Relaxed surfaces of Rb2Na2Sn2Sb2BrCl (P-3m1)

Miller indices refer to the conventional cell with roughly a = 4.3 Å, c = 19.7 Å. A slab's termination, or an adsorbate's site, needn't be the most stable one. Unless it was free, the lattice is the bulk crystal's, which may come from another functional.

A (10-14) slab (8 Br, 8 Cl, 16 Na, 16 Rb, 16 Sb and 16 Sn atoms), relaxed in r2SCAN+rVV10 with the first 40 atoms held:
80
Lattice="8.6981 0 0 0 25.0929 0 0 0 26.6793" pbc="T T F"
Sn 2.175 0.419 10.962
Sn 6.524 0.419 10.962
Rb 0 3.387 11.62
Rb 4.349 3.387 11.62
Sb 2.175 13.77 11.566
Sb 6.524 13.77 11.566
Cl 2.175 5.763 11.834
Cl 6.524 5.763 11.834
Br 2.175 18.309 11.834
Br 6.524 18.309 11.834
Na 0 20.359 11.803
Na 4.349 20.359 11.803
Na 0 16.259 11.865
Na 4.349 16.259 11.865
Rb 0 8.138 12.047
Rb 4.349 8.138 12.047
Sb 2.175 22.848 12.101
Sb 6.524 22.848 12.101
Sn 2.175 11.106 12.705
Sn 6.524 11.106 12.705
Sn 0 23.251 13.974
Sn 4.349 23.251 13.974
Rb 2.175 1.126 14.632
Rb 6.524 1.126 14.632
Sb 0 11.509 14.578
Sb 4.349 11.509 14.578
Cl 0 3.501 14.846
Cl 4.349 3.501 14.846
Br 0 16.048 14.846
Br 4.349 16.048 14.846
Na 2.175 18.097 14.815
Na 6.524 18.097 14.815
Na 2.175 13.998 14.877
Na 6.524 13.998 14.877
Rb 2.175 5.877 15.059
Rb 6.524 5.877 15.059
Sb 0 20.587 15.113
Sb 4.349 20.587 15.113
Sn 0 8.844 15.717
Sn 4.349 8.844 15.717
Sn 5.116 2.588 8.138
Sn 7.916 2.598 8.124
Rb 2.169 5.598 8.475
Rb 6.516 5.96 8.513
Sb 5.121 15.896 8.476
Sb 7.873 15.887 8.457
Cl 0.079 8.142 8.784
Cl 4.26 8.146 8.784
Br 0.065 20.498 8.83
Br 4.296 20.514 8.834
Rb 6.522 10.458 8.875
Rb 2.168 10.555 8.862
Na 2.195 18.478 8.902
Na 2.167 22.601 8.909
Na 6.537 22.606 8.926
Na 6.522 18.738 8.958
Sb 8.672 0.009 9.074
Sb 4.375 25.081 9.081
Sn 4.407 13.377 9.695
Sn 8.634 13.389 9.683
Sn 2.239 20.968 16.996
Sn 6.466 20.98 16.984
Sb 2.201 9.255 17.605
Sb 6.498 9.276 17.599
Na 4.351 15.619 17.721
Na 0.008 11.756 17.771
Na 4.336 11.751 17.753
Br 6.576 13.843 17.846
Br 2.11 13.859 17.849
Na 8.677 15.879 17.777
Rb 0.007 23.802 17.817
Rb 4.35 23.899 17.804
Cl 2.095 1.122 17.895
Cl 6.613 1.118 17.895
Rb 4.356 3.304 18.167
Rb 0.005 3.665 18.204
Sb 2.999 18.47 18.222
Sb 5.751 18.461 18.203
Sn 5.756 6.676 18.541
Sn 2.956 6.666 18.555

A (10-13) slab (8 Br, 8 Cl, 16 Na, 16 Rb, 16 Sb and 16 Sn atoms), relaxed in r2SCAN+rVV10 with the first 32 atoms held:
80
Lattice="8.6981 0 0 2.1745 23.0295 0 0 0 27.8801" pbc="T T F"
Cl 2.175 6.895 11.397
Cl 6.524 6.895 11.397
Rb 4.349 4.512 11.496
Rb 8.698 4.512 11.496
Sn 2.175 12.306 11.563
Sn 6.524 12.306 11.563
Na 2.175 19.514 12.739
Na 6.524 19.514 12.739
Sb 4.349 22.02 12.71
Sb 8.698 22.02 12.71
Br 4.349 17.486 13.038
Br 8.698 17.486 13.038
Na 2.175 15.458 13.337
Na 6.524 15.458 13.337
Sb 4.349 12.951 13.366
Sb 8.698 12.951 13.366
Sn 2.175 22.665 14.514
Sn 6.524 22.665 14.514
Rb 2.175 7.43 14.58
Rb 6.524 7.43 14.58
Cl 4.349 5.047 14.679
Cl 8.698 5.047 14.679
Rb 2.175 2.664 14.778
Rb 6.524 2.664 14.778
Sn 4.349 10.458 14.844
Sn 8.698 10.458 14.844
Na 4.349 17.666 16.021
Na 8.698 17.666 16.021
Sb 2.175 20.173 15.992
Sb 6.524 20.173 15.992
Br 2.175 15.638 16.32
Br 6.524 15.638 16.32
Rb 2.18 10.998 7.618
Rb 6.525 10.896 7.723
Cl 4.252 8.671 7.956
Cl 8.804 8.674 7.953
Sn 5.137 3.219 8.128
Sn 7.924 3.21 8.146
Rb 2.18 6.038 8.074
Rb 6.531 6.509 8.073
Sn 4.365 13.586 8.896
Sn 8.686 13.561 8.919
Sb 4.383 0.778 9.393
Sb 8.658 0.768 9.423
Na 4.354 21.331 9.589
Na 8.689 21.336 9.604
Br 2.178 19.272 9.762
Br 6.519 19.265 9.759
Sb 2.175 14.901 10.135
Sb 6.526 14.919 10.143
Na 4.344 17.383 10.136
Na 8.704 17.388 10.138
Sn 2.183 1.488 11.173
Sn 6.507 1.5 11.212
Rb 4.331 9.269 11.186
Rb 8.717 9.27 11.183
Sb 2.176 11.136 16.592
Sb 6.524 11.105 16.593
Na 4.329 13.583 16.614
Na 8.723 13.581 16.61
Sn 4.285 20.757 17.824
Sn 8.75 20.777 17.801
Cl 2.189 3.056 18.007
Cl 6.515 3.069 18.003
Sn 2.194 8.571 17.992
Rb 4.341 5.462 18.142
Rb 8.718 5.453 18.114
Rb 4.348 0.698 18.233
Rb 8.698 0.747 18.245
Sn 6.524 8.769 18.304
Na 2.182 15.504 19.249
Na 6.573 15.728 19.248
Sb 9.465 18.41 19.299
Sb 3.504 18.446 19.352
Br 8.661 13.728 19.566
Br 4.427 13.771 19.563
Na 2.191 11.556 19.749
Na 6.508 11.634 19.837
Sb 8.803 8.928 19.935
Sb 4.258 8.971 19.955

A (10-13) slab (8 Br, 8 Cl, 16 Na, 16 Rb, 16 Sb and 16 Sn atoms), relaxed in r2SCAN+rVV10 with the first 32 atoms held:
80
Lattice="8.6981 0 0 2.1745 23.0295 0 0 0 27.8801" pbc="T T F"
Cl 2.175 6.895 11.397
Cl 6.524 6.895 11.397
Rb 4.349 4.512 11.496
Rb 8.698 4.512 11.496
Sn 2.175 12.306 11.563
Sn 6.524 12.306 11.563
Na 2.175 19.514 12.739
Na 6.524 19.514 12.739
Sb 4.349 22.02 12.71
Sb 8.698 22.02 12.71
Br 4.349 17.486 13.038
Br 8.698 17.486 13.038
Na 2.175 15.458 13.337
Na 6.524 15.458 13.337
Sb 4.349 12.951 13.366
Sb 8.698 12.951 13.366
Sn 2.175 22.665 14.514
Sn 6.524 22.665 14.514
Rb 2.175 7.43 14.58
Rb 6.524 7.43 14.58
Cl 4.349 5.047 14.679
Cl 8.698 5.047 14.679
Rb 2.175 2.664 14.778
Rb 6.524 2.664 14.778
Sn 4.349 10.458 14.844
Sn 8.698 10.458 14.844
Na 4.349 17.666 16.021
Na 8.698 17.666 16.021
Sb 2.175 20.173 15.992
Sb 6.524 20.173 15.992
Br 2.175 15.638 16.32
Br 6.524 15.638 16.32
Rb 2.179 10.992 7.605
Rb 6.525 10.895 7.714
Cl 8.803 8.67 7.95
Cl 4.252 8.667 7.952
Sn 5.13 3.22 8.118
Sn 7.928 3.212 8.136
Rb 2.179 6.047 8.067
Rb 6.53 6.512 8.076
Sn 4.362 13.581 8.874
Sn 8.69 13.577 8.876
Sb 4.391 0.774 9.384
Sb 8.655 0.768 9.417
Na 4.354 21.32 9.592
Na 8.693 21.321 9.606
Br 2.18 19.266 9.76
Br 6.52 19.26 9.759
Sb 2.176 14.892 10.129
Sb 6.527 14.903 10.142
Na 4.346 17.371 10.136
Na 8.703 17.376 10.137
Sn 2.187 1.484 11.163
Sn 6.508 1.493 11.216
Rb 4.332 9.269 11.184
Rb 8.716 9.27 11.182
Sb 2.175 11.13 16.59
Sb 6.524 11.128 16.585
Na 4.34 13.59 16.615
Na 8.711 13.589 16.613
Sn 4.289 20.77 17.819
Sn 8.754 20.778 17.807
Cl 2.184 3.069 18.002
Cl 6.512 3.062 18.002
Rb 4.35 5.458 18.132
Rb 8.696 5.451 18.128
Sn 2.176 8.645 18.126
Rb 4.343 0.7 18.242
Sn 6.524 8.671 18.159
Rb 8.702 0.75 18.257
Na 2.18 15.504 19.248
Na 6.545 15.707 19.252
Sb 3.526 18.429 19.333
Sb 9.48 18.415 19.315
Br 4.41 13.737 19.566
Br 8.661 13.72 19.568
Na 2.18 11.56 19.774
Na 6.525 11.571 19.785
Sb 4.341 8.941 19.947
Sb 8.709 8.935 19.945

A (0001) slab (2 Br, 2 Cl, 4 Na, 4 Rb, 4 Sb and 4 Sn atoms), relaxed in r2SCAN+rVV10 with the first 10 atoms held:
20
Lattice="4.349 0 0 0 7.5327 0 0 0 35.9671" pbc="T T F"
Sn 0 2.511 14.774
Sn 2.175 6.277 14.774
Sb 2.175 1.255 16.221
Sb 0 5.022 16.221
Na 0 2.511 18.391
Na 2.175 6.277 18.391
Br 0 0 20.011
Br 2.175 3.766 20.011
Na 2.175 1.255 21.632
Na 0 5.022 21.632
Rb 2.175 6.296 8.339
Cl 2.175 3.774 9.944
Cl 0 0.016 10.017
Rb 2.175 1.33 11.997
Rb 0 4.961 12.004
Sb 0 2.55 23.805
Sb 2.175 6.241 23.797
Sn 2.175 1.213 25.182
Sn 0 5.078 25.32
Rb 0 2.413 27.695

A (10-12) slab (3 Br, 3 Cl, 6 Na, 6 Rb, 6 Sb and 6 Sn atoms), relaxed in r2SCAN+rVV10 with the first 10 atoms held:
30
Lattice="4.349 0 0 0 21.4343 0 0 0 24.9896" pbc="T T F"
Sb 0 1.784 11.476
Sn 2.175 13.443 11.83
Na 2.175 20.745 11.889
Rb 0 10.409 12.032
Cl 2.175 8.07 12.495
Br 0 18.787 12.495
Rb 0 5.73 12.958
Na 2.175 16.829 13.101
Sn 2.175 2.697 13.16
Sb 0 14.356 13.513
Sb 2.175 3.281 7.899
Rb 2.175 11.507 8.216
Na 0 0.77 8.426
Cl 0 9.351 8.898
Br 2.175 20.13 8.99
Sn 0 14.292 9.072
Rb 2.175 6.997 9.196
Sn 0 3.981 9.603
Na 0 18.304 9.617
Sb 2.175 15.838 10.021
Sb 2.175 0.301 14.969
Sn 0 12.159 15.387
Na 0 19.27 15.373
Rb 2.175 9.143 15.793
Sn 0 1.847 15.917
Br 2.175 17.445 15.999
Cl 0 6.789 16.091
Na 0 15.37 16.563
Rb 2.175 4.633 16.774
Sb 2.175 12.858 17.091

A (10-12) slab (3 Br, 3 Cl, 6 Na, 6 Rb, 6 Sb and 6 Sn atoms), relaxed in r2SCAN+rVV10 with the first 10 atoms held:
30
Lattice="4.349 0 0 0 21.4343 0 0 0 24.9896" pbc="T T F"
Sb 0 1.784 11.476
Sn 2.175 13.443 11.83
Na 2.175 20.745 11.889
Rb 0 10.409 12.032
Cl 2.175 8.07 12.495
Br 0 18.787 12.495
Rb 0 5.73 12.958
Na 2.175 16.829 13.101
Sn 2.175 2.697 13.16
Sb 0 14.356 13.513
Sb 2.175 3.138 8.022
Rb 2.175 11.477 8.194
Na 0 0.695 8.456
Cl 0 9.338 8.88
Br 2.175 20.061 8.996
Sn 0 14.265 9.075
Rb 2.175 6.995 9.222
Na 0 18.273 9.626
Sn 0 4.038 9.655
Sb 2.175 15.825 10.022
Sb 2.175 0.315 14.968
Sn 0 12.102 15.335
Na 0 19.301 15.364
Rb 2.175 9.145 15.768
Sn 0 1.875 15.915
Br 2.175 17.513 15.994
Cl 0 6.802 16.11
Na 0 15.445 16.534
Rb 2.175 4.663 16.796
Sb 2.175 13.001 16.967

A (10-10) slab (3 Br, 3 Cl, 6 Na, 6 Rb, 6 Sb and 6 Sn atoms), relaxed in r2SCAN+rVV10 with the first 10 atoms held:
30
Lattice="4.349 0 0 0 20.0671 0 0 0 28.4546" pbc="T T F"
Na 2.175 1.62 12.972
Sn 2.175 5.237 12.972
Rb 2.175 12.061 12.972
Sb 2.175 16.277 12.972
Br 0 0 14.227
Cl 0 10.034 14.227
Sb 2.175 3.79 15.483
Rb 2.175 8.006 15.483
Sn 2.175 14.83 15.483
Na 2.175 18.447 15.483
Sn 2.175 14.788 8.883
Rb 0 11.829 9.03
Sb 0 16.606 9.151
Na 0 1.577 9.847
Cl 2.175 9.99 10.374
Br 2.175 20.046 10.529
Rb 0 7.897 11.51
Sn 0 14.879 11.591
Sb 0 3.938 11.676
Na 0 18.439 11.812
Na 0 1.628 16.642
Sb 0 16.13 16.779
Sn 0 5.188 16.864
Rb 0 12.171 16.944
Br 2.175 0.021 17.925
Cl 2.175 10.077 18.08
Na 0 18.49 18.608
Sb 0 3.461 19.303
Rb 0 8.238 19.425
Sn 2.175 5.279 19.571

A (11-20) slab (5 Br, 5 Cl, 10 Na, 10 Rb, 10 Sb and 10 Sn atoms), relaxed in r2SCAN+rVV10:
50
Lattice="7.5327 0 0 0 20.0671 0 0 0 24.5981" pbc="T T F"
Rb 6.119 7.92 7.45
Rb 1.414 12.147 7.45
Cl 3.766 10.034 7.563
Sb 6.351 3.721 7.866
Sb 1.182 16.346 7.866
Br 3.766 0 8.163
Na 1.38 1.694 8.339
Na 6.152 18.373 8.339
Sn 0.806 5.414 8.747
Sn 6.727 14.653 8.747
Cl 0 10.034 9.738
Rb 2.674 8.186 9.926
Rb 4.859 11.881 9.926
Sn 5.297 5.361 10.046
Sn 2.236 14.706 10.046
Na 5.116 1.63 10.126
Na 2.417 18.437 10.126
Sb 2.771 3.877 10.16
Sb 4.761 16.19 10.16
Br 0 0 10.271
Br 3.766 0 12.299
Na 1.376 1.701 12.299
Sb 6.445 3.939 12.299
Sn 1.438 5.394 12.299
Rb 6.477 8.144 12.299
Cl 3.766 10.034 12.299
Rb 1.056 11.923 12.299
Sn 6.094 14.673 12.299
Sb 1.088 16.128 12.299
Na 6.157 18.366 12.299
Br 0 0 14.327
Sb 2.771 3.877 14.438
Sb 4.761 16.19 14.438
Na 5.116 1.63 14.472
Na 2.417 18.437 14.472
Sn 5.297 5.361 14.552
Sn 2.236 14.706 14.552
Rb 2.674 8.186 14.672
Rb 4.859 11.881 14.672
Cl 0 10.034 14.86
Sn 0.806 5.414 15.851
Sn 6.727 14.653 15.851
Na 1.38 1.694 16.259
Na 6.152 18.373 16.259
Br 3.766 0 16.436
Sb 6.351 3.721 16.732
Sb 1.182 16.346 16.732
Cl 3.766 10.034 17.035
Rb 6.119 7.92 17.148
Rb 1.414 12.147 17.148

A (10-11) slab (3 Br, 3 Cl, 6 Na, 6 Rb, 6 Sb and 6 Sn atoms), relaxed in r2SCAN+rVV10 with the first 13 atoms held:
30
Lattice="4.349 0 0 2.1745 20.4174 0 0 0 27.6724" pbc="T T F"
Sn 4.349 13.649 11.652
Na 4.349 17.204 12.319
Rb 2.175 10.696 12.375
Cl 4.349 8.472 13.235
Sb 2.175 14.839 13.153
Sb 2.175 2.104 13.317
Rb 2.175 6.247 14.095
Na 2.175 20.157 14.151
Sn 4.349 3.295 14.818
Br 4.349 18.333 15.086
Sn 2.175 12.954 15.353
Na 2.175 16.509 16.021
Rb 4.349 10.002 16.077
Rb 4.349 11.096 8.444
Sn 2.175 13.989 8.976
Sb 4.349 2.923 9.525
Cl 2.175 9.084 9.48
Sb 4.349 15.744 9.475
Rb 4.349 6.81 10.15
Na 2.175 0.449 10.533
Sn 2.175 3.9 11.071
Br 2.175 19.068 11.491
Sb 4.349 13.987 16.867
Sb 4.349 1.287 17.014
Cl 2.175 7.82 16.979
Na 4.349 19.473 17.722
Sn 2.175 2.929 17.771
Rb 4.349 5.812 18.001
Br 2.175 17.766 18.857
Na 4.349 15.96 19.055

A (10-11) slab (3 Br, 3 Cl, 6 Na, 6 Rb, 6 Sb and 6 Sn atoms), relaxed in r2SCAN+rVV10 with the first 13 atoms held:
30
Lattice="4.349 0 0 2.1745 20.4174 0 0 0 27.6724" pbc="T T F"
Sn 4.349 13.649 11.652
Na 4.349 17.204 12.319
Rb 2.175 10.696 12.375
Cl 4.349 8.472 13.235
Sb 2.175 14.839 13.153
Sb 2.175 2.104 13.317
Rb 2.175 6.247 14.095
Na 2.175 20.157 14.151
Sn 4.349 3.295 14.818
Br 4.349 18.333 15.086
Sn 2.175 12.954 15.353
Na 2.175 16.509 16.021
Rb 4.349 10.002 16.077
Rb 4.349 11.104 8.426
Sn 2.175 13.995 8.938
Cl 2.175 9.095 9.472
Sb 4.349 15.739 9.486
Sb 4.349 2.787 9.732
Rb 4.349 6.834 10.172
Na 2.175 0.381 10.571
Sn 2.175 4.005 11.136
Br 2.175 19.006 11.512
Sb 4.349 13.996 16.871
Sb 4.349 1.293 17.014
Cl 2.175 7.84 16.992
Sn 2.175 2.966 17.737
Na 4.349 19.473 17.718
Rb 4.349 5.849 18.022
Br 2.175 17.768 18.858
Na 4.349 15.963 19.067

A (11-21) slab (10 Br, 10 Cl, 20 Na, 20 Rb, 20 Sb and 20 Sn atoms), relaxed in r2SCAN+rVV10:
100
Lattice="15.0655 0 0 3.7664 20.1845 0 0 0 26.7093" pbc="T T F"
Br 14.754 0.043 8.092
Sb 2.333 3.915 8.249
Sb 10.008 3.706 8.334
Rb 2.3 7.906 8.332
Rb 9.9 7.858 8.345
Na 12.472 1.567 8.525
Na 4.567 1.861 8.643
Cl 15.022 10 8.645
Cl 7.581 9.985 8.669
Rb 12.688 12.118 8.752
Rb 5.275 12.157 8.759
Sn 12.096 5.186 9.398
Sn 4.441 5.248 9.483
Sb 5.171 16.163 9.619
Sb 12.522 16.167 9.555
Na 17.751 18.339 10.01
Na 1.316 1.213 10.07
Br 7.738 19.835 10.217
Na 10.097 18.094 10.341
Sn 10.548 14.44 10.433
Sn 3.082 14.521 10.356
Br 15.129 19.861 10.356
Na 9.127 1.446 10.515
Sb 6.462 3.486 10.558
Sb 14.037 3.502 10.629
Sn 1.379 5.14 10.732
Sn 8.915 5.08 10.654
Rb 6.411 7.918 10.804
Rb 13.921 7.937 10.812
Cl 11.27 9.745 10.845
Cl 3.789 9.789 10.77
Rb 16.222 11.613 11.127
Rb 8.629 11.549 11.253
Sn 13.719 14.405 11.558
Sn 6.088 14.325 11.699
Sb 16.175 15.993 11.817
Sb 8.568 15.852 11.942
Na 13.669 18.036 12.038
Na 6.15 18.077 12.065
Br 3.819 19.783 12.349
Br 11.35 19.79 12.3
Na 5.051 1.125 12.523
Na 12.612 1.139 12.496
Sb 2.63 3.424 12.69
Sb 10.12 3.491 12.773
Sn 12.66 4.918 12.834
Sn 5.198 4.806 12.886
Rb 2.764 7.643 13.138
Rb 10.164 7.603 13.201
Cl 15.137 9.54 13.314
Cl 7.461 9.473 13.396
Rb 12.434 11.41 13.508
Rb 4.769 11.37 13.572
Sn 17.401 14.207 13.823
Sn 9.938 14.096 13.875
Sb 12.478 15.522 13.936
Sb 4.903 15.589 14.02
Na 9.986 17.875 14.214
Na 17.547 17.888 14.186
Br 7.48 19.415 14.36
Br 15.015 19.408 14.41
Na 1.383 0.936 14.645
Na 8.93 0.977 14.671
Sb 14.031 3.161 14.768
Sb 6.423 3.02 14.893
Sn 1.445 4.688 15.01
Sn 8.879 4.608 15.151
Rb 13.969 7.464 15.457
Rb 6.376 7.4 15.582
Cl 3.743 9.224 15.939
Cl 11.328 9.268 15.864
Rb 8.677 11.076 15.898
Rb 16.187 11.095 15.906
Sn 6.154 13.874 15.977
Sn 13.683 13.933 16.055
Sb 8.561 15.511 16.08
Sb 16.137 15.527 16.152
Na 13.471 17.568 16.194
Sn 12.05 4.573 16.276
Na 12.501 0.919 16.368
Sn 4.451 4.492 16.354
Br 11.235 19.337 16.353
Br 18.626 19.363 16.492
Na 6.216 17.8 16.64
Na 4.848 0.674 16.699
Sb 2.361 2.851 17.09
Sb 10.076 2.846 17.155
Sn 3.092 13.766 17.226
Sn 10.502 13.827 17.311
Rb 2.258 6.856 17.95
Rb 9.91 6.895 17.957
Cl 15.018 9.028 18.04
Cl 7.576 9.014 18.064
Na 18.031 17.153 18.066
Na 10.126 17.446 18.185
Rb 5.233 11.108 18.377
Rb 12.698 11.155 18.365
Sb 12.591 15.308 18.375
Sb 5.199 15.098 18.46
Br 7.844 18.97 18.618

A (01-13) slab (8 Br, 8 Cl, 16 Na, 16 Rb, 16 Sb and 16 Sn atoms), relaxed in r2SCAN+rVV10:
80
Lattice="8.6981 0 0 -2.1745 23.0295 0 0 0 29.0275" pbc="T T F"
Br 0.057 0.563 8.189
Rb -0.063 8.886 8.279
Rb 4.295 9.132 8.402
Sb -0.302 19.541 8.583
Sb 3.945 19.446 8.664
Sn 1.753 17.648 9.134
Cl -0.075 11.842 9.29
Sn 6.202 17.836 9.267
Cl 4.305 12.052 9.458
Na 0.038 2.874 9.7
Na 4.402 3.01 9.91
Na 4.736 22.331 9.89
Na -0.224 22.413 9.918
Sb 4.293 5.935 10.286
Sb -0.061 5.84 10.406
Rb -0.271 14.813 10.352
Rb 4.112 15.011 10.474
Sn 2.092 7.647 10.874
Sn 6.486 7.651 10.88
Br 6.537 1.872 11.346
Br 2.256 1.893 11.361
Rb 2.063 11.225 11.549
Sn 0.255 19.109 11.474
Rb 6.502 11.23 11.582
Sn 4.385 19.045 11.592
Sb 2.327 21.087 11.914
Sb 6.651 20.829 12.078
Na 2.169 4.678 12.626
Na 6.505 4.674 12.633
Cl 1.962 14.225 12.762
Cl 6.338 14.242 12.802
Na 0.051 1.051 13.25
Na 4.412 1.089 13.287
Sb 2.122 7.741 13.798
Sb 6.452 7.758 13.805
Rb 2.305 17.151 14.017
Rb 6.701 17.206 13.979
Sn 4.275 9.635 14.074
Sn -0.055 9.601 14.24
Br -0.001 3.673 14.517
Br 4.35 3.718 14.51
Sn 2.23 20.82 14.788
Rb 4.172 13.215 15.049
Rb -0.131 13.27 15.011
Sn 6.597 20.786 14.953
Sb 0.053 22.68 15.23
Sb 4.42 22.663 15.222
Na -0.063 6.303 15.74
Na 4.298 6.341 15.777
Cl 4.534 16.179 16.226
Cl 0.213 16.196 16.266
Na 2.18 2.714 16.401
Na 6.542 2.718 16.395
Sb 4.221 9.592 16.949
Sb -0.153 9.335 17.113
Sn 6.488 11.376 17.436
Rb 4.37 19.191 17.445
Rb 0.112 19.197 17.479
Sn 1.92 11.312 17.553
Br 2.094 5.499 17.666
Br 6.51 5.52 17.682
Sn 4.387 22.77 18.147
Sn 0.082 22.774 18.153
Sb 4.41 1.552 18.622
Rb 6.761 15.411 18.554
Sb 0.056 1.457 18.741
Rb 2.446 15.608 18.675
Na -0.053 4.382 19.117
Na 2.399 8.008 19.109
Na 6.137 8.09 19.137
Na 4.311 4.518 19.327
Cl 6.567 18.37 19.569
Cl 2.25 18.58 19.738
Sn 4.671 12.585 19.76
Sn 0.421 12.774 19.893
Sb 2.476 10.88 20.444
Sb 6.928 10.975 20.364
Rb 6.577 21.289 20.625
Rb 2.237 21.535 20.749
Br 4.292 6.829 20.839

A (01-16) slab (5 Br, 5 Cl, 10 Na, 10 Rb, 10 Sb and 10 Sn atoms), relaxed in r2SCAN+rVV10 with the first 12 atoms held:
50
Lattice="4.349 0 0 0 30.222 0 0 0 26.9038" pbc="T T F"
Sb 2.175 28.045 11.451
Sb 0 18.318 12.952
Na 0 21.636 12.996
Sn 2.175 16.418 13.2
Rb 2.175 6.255 13.301
Cl 2.175 9.478 13.452
Br 0 24.589 13.452
Rb 2.175 12.702 13.603
Sn 2.175 2.539 13.704
Na 0 27.543 13.907
Sb 0 0.639 13.952
Sb 2.175 21.134 15.452
Sb 0 12.953 7.748
Rb 2.175 0.323 8.27
Na 0 16.285 8.332
Cl 2.175 3.557 8.39
Rb 2.175 6.671 8.465
Sn 2.175 11.296 8.546
Br 0 19.119 8.521
Sn 2.175 26.875 8.725
Sb 0 25.082 8.891
Na 0 21.956 9.024
Na 2.175 18.886 10.437
Sb 2.175 15.466 10.49
Sn 0 13.498 10.621
Rb 0 3.318 10.721
Cl 0 6.609 10.789
Br 2.175 21.809 10.975
Rb 0 9.799 11.11
Sn 0 29.92 11.196
Na 2.175 24.765 11.422
Na 2.175 24.414 15.481
Sn 0 19.259 15.708
Rb 0 9.158 15.794
Br 2.175 27.37 15.929
Cl 0 12.348 16.115
Rb 0 15.639 16.183
Sn 0 5.459 16.282
Sb 2.175 3.491 16.414
Na 2.175 0.07 16.467
Na 0 27.223 17.88
Sb 0 24.097 18.013
Sn 2.175 22.304 18.179
Sn 2.175 7.661 18.358
Rb 2.175 12.286 18.438
Br 0 30.06 18.382
Cl 2.175 15.4 18.514
Na 0 2.672 18.572
Rb 2.175 18.634 18.634
Sb 0 6.004 19.156

A (01-12) slab (3 Br, 3 Cl, 6 Na, 6 Rb, 6 Sb and 6 Sn atoms), relaxed in r2SCAN+rVV10 with the first 16 atoms held:
30
Lattice="4.349 0 0 0 21.4343 0 0 0 31.0249" pbc="T T F"
Sb 2.175 17.444 12.143
Rb 2.175 13.498 13.624
Na 2.175 20.358 13.731
Na 0 2.4 13.768
Rb 0 9.26 13.874
Sn 2.175 16.972 15.002
Sb 0 5.313 15.356
Br 2.175 1.324 15.512
Cl 0 12.041 15.512
Sb 0 18.768 15.669
Sn 2.175 7.109 16.023
Rb 0 14.822 17.151
Na 0 0.248 17.257
Na 2.175 3.723 17.294
Rb 2.175 10.584 17.4
Sb 2.175 6.637 18.882
Sb 0 16.686 8.524
Sn 2.175 14.848 8.706
Rb 0 12.019 9.97
Na 0 19.223 10.626
Sn 0 15.673 11.309
Cl 2.175 10.745 11.918
Br 0 0.18 12.061
Br 0 2.467 18.964
Cl 2.175 13.337 19.107
Sn 0 8.408 19.716
Na 0 4.858 20.399
Rb 0 12.062 21.055
Sn 2.175 9.233 22.319
Sb 0 7.395 22.501
